Relaxed structures from a DFT study of the In vacancy at the perfect screw dislocation in InP (F-43m)

They can include metastable forms and reference structures, such as a clean host or a free molecule. Learned potentials proposed many of the starting structures, and made any amorphous part.

The defect in the dipole's cell (In287P288, net moment 1 μB), relaxed in r2SCAN:
575
Lattice="22.1075 -20.4519 2.0873 21.4886 20.4519 -2.0897 0 0 16.707" pbc="T T T"
In 31.323 10.649 -1.033
P 14.398 9.722 -0.786
P 28.898 9.852 -0.808
In 14.392 7.165 -0.696
P 26.495 6.44 -0.606
P 21.651 9.807 -0.57
In 16.804 10.594 -0.632
In 24.061 10.679 -0.617
P 16.798 13.151 -0.599
In 26.463 14.107 -0.646
P 19.256 6.378 -0.536
In 21.663 7.251 -0.519
P 24.051 13.237 -0.546
In 19.203 14.025 -0.512
In 19.289 3.826 -0.37
P 19.176 16.578 -0.348
In 21.575 17.461 -0.33
In 17.114 0.408 -0.031
In 42.343 0.416 0.032
In 24.253 0.466 0.023
P 21.482 20.007 -0.027
P 14.781 -0.53 0.055
In 6.016 0.495 0.106
P 26.769 -3.786 0.435
In 14.705 -3.071 0.417
P 5.913 3.034 0.416
In 37.392 3.752 0.433
In 29.198 -2.954 0.561
P 34.982 2.849 0.608
P 12.352 -4.043 0.738
In 8.324 3.844 0.683
In 12.288 -6.561 0.816
P 8.327 6.411 0.789
P 31.623 -7.22 0.877
In 32.559 7.23 0.91
P 10.747 9.773 1.029
P 32.554 9.793 1.015
In 10.745 7.208 1.139
P 9.84 -7.244 1.176
P 30.129 6.476 1.219
In 34.006 -6.335 1.255
In 13.167 10.595 1.255
In 27.696 10.698 1.317
P 33.925 -3.733 1.387
P 13.235 2.89 1.386
In 30.171 3.942 1.416
P 15.618 6.338 1.428
P 27.697 13.262 1.407
P 11.155 -0.611 1.522
In 18.028 7.205 1.536
In 25.287 7.284 1.494
P 18.019 9.763 1.471
P 25.28 9.843 1.459
In 20.428 10.634 1.521
In 15.571 14.013 1.469
P 4.943 -3.785 1.637
In 36.376 -3.011 1.645
In 7.342 -2.877 1.559
P 27.76 3.056 1.647
In 15.632 3.78 1.592
P 22.879 6.41 1.576
P 20.415 13.191 1.574
In 22.822 14.064 1.562
P 20.505 2.969 1.748
In 22.906 3.855 1.741
P 22.787 16.617 1.739
P 36.149 -0.472 2.022
In 13.466 0.382 2.01
P 18.221 -0.462 2.124
P 25.525 -0.376 2.135
In 20.615 0.426 2.082
In 38.612 0.383 2.109
In 2.373 0.453 2.079
P 7.236 -0.356 2.171
In 27.956 0.545 2.159
P 20.794 -17.486 2.401
In 23.197 -16.602 2.411
P 23.133 -3.817 2.408
In 18.292 -3.012 2.394
P 15.892 -3.89 2.53
In 25.538 -2.925 2.481
P 38.62 2.925 2.493
In 4.712 3.873 2.522
P 23.175 -14.047 2.564
In 18.323 -13.258 2.6
In 25.583 -13.179 2.647
In 20.736 -9.818 2.616
P 20.737 -7.257 2.564
In 23.145 -6.377 2.579
P 15.911 -14.135 2.698
P 18.327 -10.696 2.665
P 25.584 -10.618 2.677
P 28 -7.186 2.736
In 15.897 -6.446 2.666
In 11.04 -3.018 2.697
In 27.992 -9.746 2.823
P 30.442 -3.77 2.756
P 9.554 3.122 2.844
In 33.62 3.725 2.825
In 13.487 -9.855 2.88
P 13.492 -7.3 2.919
In 30.42 -6.339 2.927
P 33.766 6.308 2.933
In 9.485 0.586 3.091
In 31.331 10.664 3.145
P 31.342 2.652 3.207
P 35.275 -7.299 3.302
In 8.628 -6.331 3.311
P 11.984 6.344 3.279
In 11.99 3.773 3.399
In 28.927 7.269 3.365
P 14.379 9.764 3.388
P 28.913 9.834 3.376
P 8.664 -3.757 3.512
In 14.393 7.2 3.482
In 16.794 10.61 3.542
In 26.459 14.096 3.525
In 32.761 -2.881 3.602
P 19.245 6.359 3.641
P 26.505 6.438 3.571
P 21.645 9.797 3.607
In 24.055 10.669 3.561
P 16.783 13.17 3.569
P 24.048 13.227 3.63
P 37.655 -3.883 3.692
P 16.86 2.92 3.728
In 26.523 3.881 3.732
In 21.652 7.238 3.658
In 19.193 14.036 3.665
In 3.701 -2.952 3.772
In 40.057 -3.016 3.831
P 24.123 3.004 3.842
In 19.268 3.802 3.807
P 19.158 16.592 3.825
In 21.561 17.472 3.849
P 39.966 -0.467 4.103
In 16.91 0.384 4.148
P 3.53 -0.417 4.157
P 21.848 -0.438 4.173
P 29.243 -0.368 4.245
In 42.363 0.419 4.155
In 5.904 0.454 4.246
In 24.234 0.458 4.159
P 21.451 20.019 4.151
P 14.469 -0.486 4.255
In 34.992 0.4 4.256
P 24.417 -17.453 4.478
In 19.547 -16.655 4.507
P 19.509 -3.871 4.49
In 21.908 -2.985 4.473
In 19.521 -6.426 4.649
P 26.747 -3.792 4.614
In 14.638 -3.032 4.591
P 5.94 3.016 4.595
In 37.382 3.773 4.627
P 19.54 -14.095 4.673
P 26.797 -14.024 4.741
In 21.949 -13.216 4.657
P 21.95 -10.655 4.706
P 17.117 -7.305 4.738
P 24.359 -7.222 4.687
In 29.15 -2.891 4.737
In 14.689 -13.302 4.825
In 17.111 -9.863 4.767
In 24.36 -9.783 4.752
In 26.77 -6.352 4.793
P 32.596 -0.483 4.837
P 34.974 2.922 4.819
In 29.206 -13.175 4.931
P 14.707 -10.741 4.92
P 29.205 -10.62 4.928
P 12.197 -3.776 4.887
In 8.324 3.96 4.905
In 12.231 -6.371 4.985
P 8.314 6.493 4.98
P 31.63 -7.257 5.055
In 32.528 7.189 5.06
In 31.627 -9.815 5.164
P 10.75 9.786 5.21
P 32.542 9.761 5.185
In 30.221 3.669 5.313
In 10.753 7.224 5.315
P 9.833 -7.219 5.358
In 34.071 -6.541 5.397
P 30.145 6.293 5.374
P 34.124 -4.021 5.476
In 13.169 10.599 5.469
In 27.687 10.691 5.481
P 13.217 2.826 5.597
P 15.609 6.316 5.597
P 18.014 9.759 5.638
P 25.274 9.832 5.636
P 27.678 13.249 5.585
In 7.364 -2.924 5.711
In 18.018 7.197 5.709
In 25.283 7.272 5.662
In 20.424 10.634 5.693
P 20.416 13.194 5.743
In 15.573 13.999 5.661
In 22.826 14.071 5.734
P 4.95 -3.801 5.807
In 36.472 -3.056 5.808
P 27.761 3.01 5.8
In 15.617 3.75 5.777
P 22.874 6.405 5.751
P 20.504 2.966 5.92
In 22.904 3.85 5.911
P 22.798 16.627 5.904
In 9.461 0.549 6.046
P 36.48 -0.512 6.122
P 18.217 -0.476 6.217
In 20.606 0.419 6.212
In 38.83 0.402 6.24
In 27.834 0.471 6.172
P 7.119 -0.417 6.299
P 25.428 -0.408 6.277
In 2.359 0.454 6.288
In 13.363 0.344 6.441
In 18.274 -3.022 6.55
P 20.787 -17.489 6.565
In 23.19 -16.61 6.577
P 23.115 -3.832 6.594
P 23.173 -14.054 6.736
P 20.73 -7.262 6.748
P 15.877 -3.909 6.66
In 25.517 -2.944 6.659
P 38.659 2.93 6.655
In 4.708 3.872 6.671
In 18.32 -13.252 6.779
In 25.581 -13.183 6.823
P 18.324 -10.693 6.849
In 20.733 -9.821 6.796
In 15.888 -6.465 6.823
In 23.138 -6.388 6.759
P 15.913 -14.12 6.893
P 25.575 -10.627 6.852
P 27.981 -7.221 6.909
P 30.409 -3.836 6.897
In 13.472 -9.874 7.011
In 27.989 -9.778 6.995
P 13.476 -7.313 7.012
P 32.941 -0.679 7.031
P 9.543 2.984 6.973
In 33.715 3.774 7.01
In 30.398 -6.387 7.096
In 11.044 -3.128 7.129
P 33.756 6.345 7.117
In 31.318 10.635 7.311
In 8.605 -6.354 7.5
In 32.837 -3.182 7.484
P 31.322 2.95 7.536
P 11.97 6.336 7.451
In 28.922 7.236 7.456
P 28.904 9.803 7.523
P 35.269 -7.296 7.552
P 11.157 -0.613 7.615
In 11.942 3.771 7.551
P 14.396 9.722 7.563
P 8.613 -3.795 7.725
P 26.504 6.417 7.734
In 14.392 7.165 7.657
In 16.802 10.594 7.72
In 24.057 10.679 7.732
P 16.797 13.152 7.749
In 26.459 14.109 7.702
P 19.252 6.378 7.816
In 21.66 7.25 7.831
P 21.646 9.808 7.783
P 24.046 13.239 7.808
In 19.202 14.027 7.841
P 37.664 -3.898 7.907
In 3.714 -2.936 7.939
P 16.89 2.934 7.91
In 26.54 3.859 7.883
In 40.06 -3.018 8.025
P 24.126 3.001 8.012
In 19.286 3.824 7.981
P 19.178 16.582 8.002
In 21.578 17.465 8.023
In 35.14 0.343 8.144
P 39.968 -0.473 8.334
P 3.613 -0.398 8.333
P 21.791 -0.433 8.349
P 28.922 -0.429 8.349
In 17.113 0.406 8.317
In 24.188 0.457 8.32
P 21.48 20.012 8.316
P 14.78 -0.533 8.405
In 42.356 0.42 8.36
In 6.016 0.495 8.459
In 31.266 0.542 8.533
In 21.881 -2.981 8.646
P 24.41 -17.449 8.652
In 19.57 -16.637 8.682
P 19.48 -3.864 8.663
P 19.552 -14.084 8.846
In 21.958 -13.213 8.831
In 19.506 -6.421 8.825
P 26.751 -3.81 8.787
In 14.703 -3.075 8.768
P 5.913 3.034 8.77
In 37.4 3.751 8.785
P 26.8 -14.022 8.918
P 21.953 -10.656 8.882
In 17.099 -9.852 8.946
In 24.362 -9.787 8.93
P 17.097 -7.291 8.917
P 24.356 -7.231 8.864
In 29.163 -2.933 8.896
In 14.681 -13.263 9.005
In 26.765 -6.363 8.967
P 35 2.832 8.964
In 8.324 3.842 9.037
In 29.203 -13.155 9.142
P 14.684 -10.696 9.098
P 29.21 -10.601 9.118
P 12.35 -4.049 9.09
P 8.327 6.41 9.144
P 31.631 -7.234 9.237
In 12.284 -6.568 9.166
In 32.552 7.235 9.249
In 31.638 -9.8 9.35
P 10.749 9.768 9.387
P 32.55 9.797 9.369
P 9.836 -7.256 9.527
In 10.745 7.203 9.495
In 34.035 -6.401 9.602
In 30.131 3.951 9.602
P 30.118 6.487 9.565
In 13.173 10.576 9.617
In 27.698 10.69 9.637
P 34.011 -3.814 9.705
P 13.237 2.889 9.741
P 27.698 13.257 9.747
P 15.617 6.34 9.783
In 25.29 7.278 9.823
P 18.016 9.764 9.826
P 25.282 9.838 9.803
In 15.58 13.998 9.829
In 7.339 -2.878 9.913
P 11.158 -0.612 9.878
In 15.634 3.78 9.947
P 22.88 6.408 9.924
In 18.028 7.205 9.89
In 20.425 10.636 9.875
P 20.41 13.194 9.93
In 22.818 14.066 9.916
P 4.939 -3.783 9.99
In 36.443 -3.038 9.988
P 27.751 3.017 9.985
P 20.505 2.968 10.099
In 22.906 3.852 10.082
P 22.781 16.62 10.096
P 36.282 -0.49 10.304
In 13.471 0.381 10.364
In 20.604 0.425 10.432
In 38.711 0.39 10.423
In 2.372 0.456 10.43
In 27.736 0.463 10.397
P 18.213 -0.464 10.477
P 7.233 -0.357 10.526
P 25.361 -0.414 10.457
P 20.799 -17.485 10.742
In 18.288 -3.014 10.748
In 23.201 -16.601 10.759
P 23.104 -3.837 10.758
In 25.505 -2.953 10.82
P 38.655 2.928 10.832
P 23.176 -14.046 10.915
P 20.726 -7.266 10.917
In 23.132 -6.391 10.93
P 15.888 -3.891 10.883
In 4.712 3.875 10.875
In 18.322 -13.26 10.951
In 25.584 -13.179 10.999
P 18.323 -10.699 11.018
P 25.585 -10.618 11.03
In 20.731 -9.825 10.968
In 15.894 -6.446 11.019
In 11.04 -3.02 11.049
P 15.912 -14.135 11.052
P 28.001 -7.186 11.088
P 30.46 -3.765 11.09
In 33.785 3.789 11.144
In 13.484 -9.854 11.23
In 27.994 -9.746 11.177
P 9.553 3.12 11.198
P 13.49 -7.299 11.271
In 30.421 -6.34 11.279
P 33.785 6.354 11.284
In 9.483 0.583 11.444
In 31.313 0.597 11.444
In 31.333 10.679 11.492
P 11.985 6.342 11.634
P 35.286 -7.32 11.673
In 8.627 -6.332 11.658
P 31.35 3.137 11.687
In 28.897 7.319 11.679
P 28.906 9.871 11.716
In 11.99 3.77 11.753
In 14.394 7.197 11.841
P 14.38 9.761 11.755
P 8.664 -3.758 11.863
In 32.845 -3.053 11.869
P 26.498 6.447 11.915
In 16.796 10.608 11.901
In 24.059 10.667 11.907
P 16.782 13.168 11.936
In 26.462 14.092 11.87
In 26.517 3.892 12.044
P 19.248 6.359 11.994
In 21.657 7.237 12.007
P 21.648 9.796 11.958
P 24.05 13.225 11.979
In 19.191 14.037 12.025
P 37.676 -3.897 12.057
In 3.696 -2.95 12.127
P 16.864 2.921 12.084
In 40.075 -3.016 12.191
P 24.122 3.009 12.192
In 19.274 3.802 12.163
P 19.152 16.593 12.196
In 21.557 17.474 12.212
P 39.992 -0.466 12.461
P 3.523 -0.415 12.513
P 21.82 -0.44 12.537
P 29.088 -0.332 12.494
In 16.918 0.386 12.508
In 35.31 0.391 12.535
In 42.385 0.422 12.512
In 24.191 0.467 12.519
P 21.443 20.02 12.522
P 14.476 -0.483 12.612
In 5.899 0.454 12.601
P 24.418 -17.45 12.83
P 19.505 -3.869 12.845
In 21.903 -2.987 12.829
In 19.574 -16.645 12.855
In 14.642 -3.029 12.946
P 5.938 3.017 12.949
P 19.551 -14.087 13.023
In 21.958 -13.21 13.01
P 24.361 -7.217 13.037
In 19.522 -6.423 13.003
P 26.75 -3.783 12.953
In 29.146 -2.869 13.039
P 33.008 -0.629 12.965
In 37.451 3.791 12.973
P 26.797 -14.022 13.094
P 21.954 -10.65 13.059
In 17.12 -9.853 13.12
In 24.364 -9.778 13.104
P 17.119 -7.297 13.092
In 26.771 -6.344 13.141
P 35.055 2.898 13.138
In 14.714 -13.274 13.175
P 12.199 -3.771 13.24
In 29.206 -13.174 13.285
P 14.715 -10.72 13.274
P 29.205 -10.618 13.282
In 12.233 -6.364 13.337
In 8.323 3.96 13.258
P 8.314 6.493 13.334
P 31.633 -7.255 13.409
In 32.557 7.236 13.417
In 31.627 -9.815 13.519
P 32.551 9.797 13.538
P 10.749 9.788 13.564
P 9.835 -7.207 13.71
P 30.119 6.492 13.746
In 10.753 7.224 13.669
In 34.08 -6.571 13.771
In 30.096 3.953 13.782
In 13.166 10.602 13.835
In 27.684 10.702 13.836
P 34.137 -4.05 13.853
P 27.679 13.258 13.937
P 13.219 2.827 13.951
P 15.612 6.315 13.953
In 25.282 7.278 14.014
P 18.018 9.757 13.995
P 25.275 9.836 13.987
In 20.429 10.632 14.046
In 15.568 13.999 14.029
In 7.364 -2.924 14.062
In 15.62 3.75 14.132
P 22.877 6.407 14.106
In 18.022 7.196 14.063
P 20.42 13.192 14.098
In 22.83 14.068 14.087
P 4.951 -3.804 14.157
In 36.491 -3.08 14.171
P 27.724 3.06 14.159
P 20.511 2.968 14.278
In 22.91 3.853 14.268
P 22.8 16.625 14.26
In 9.46 0.549 14.4
P 36.561 -0.532 14.526
In 27.772 0.521 14.503
P 18.228 -0.471 14.583
P 25.413 -0.402 14.633
In 20.619 0.424 14.592
In 38.898 0.405 14.622
In 2.354 0.453 14.649
P 7.117 -0.417 14.652
In 13.365 0.345 14.795
P 20.799 -17.485 14.92
In 23.199 -16.605 14.932
P 23.126 -3.823 14.947
In 18.281 -3.016 14.909
P 15.883 -3.901 15.016
In 25.531 -2.946 15.008
P 38.681 2.932 15.018
In 4.707 3.873 15.027
P 23.179 -14.048 15.09
In 18.34 -13.24 15.132
In 20.742 -9.812 15.15
P 20.737 -7.254 15.101
In 23.145 -6.38 15.112
P 15.932 -14.105 15.242
In 25.586 -13.177 15.178
P 18.334 -10.682 15.203
P 25.579 -10.619 15.206
In 15.896 -6.455 15.179
P 30.4 -3.805 15.223
P 33.003 -0.638 15.203
In 27.992 -9.767 15.349
P 27.984 -7.206 15.259
P 9.542 2.984 15.326
In 33.814 3.801 15.304
In 13.485 -9.852 15.366
P 13.482 -7.295 15.367
In 30.4 -6.369 15.441
In 11.046 -3.126 15.483
P 33.774 6.364 15.462
In 32.819 -3.154 15.816
P 11.97 6.337 15.804
P 35.26 -7.29 15.936
In 8.607 -6.349 15.854
P 31.349 3.18 15.857
In 11.941 3.771 15.903
In 28.895 7.3 15.873
P 11.158 -0.611 15.966
In 31.035 0.724 15.972
P 8.615 -3.791 16.078
P 37.642 -3.898 16.293
In 3.717 -2.94 16.292
P 16.893 2.935 16.264
In 26.523 3.888 16.268
In 40.042 -3.017 16.395
P 24.127 3.004 16.377
In 35.185 0.391 16.492
P 39.951 -0.475 16.745
P 3.614 -0.401 16.689
P 21.84 -0.421 16.723
P 28.955 -0.408 16.705
P 24.409 -17.449 17.011
In 19.588 -16.629 17.041
P 19.495 -3.854 17.019
In 21.899 -2.971 17.006
P 19.56 -14.077 17.202
In 21.966 -13.205 17.186
P 21.96 -10.648 17.237
P 24.367 -7.217 17.217
In 19.516 -6.412 17.18
P 26.801 -14.02 17.272
In 17.11 -9.842 17.3
In 24.369 -9.777 17.285
P 17.107 -7.281 17.272
In 26.776 -6.348 17.322
In 14.702 -13.246 17.356
In 29.204 -13.151 17.495
P 14.693 -10.683 17.45
P 29.211 -10.595 17.471
In 31.638 -9.79 17.7
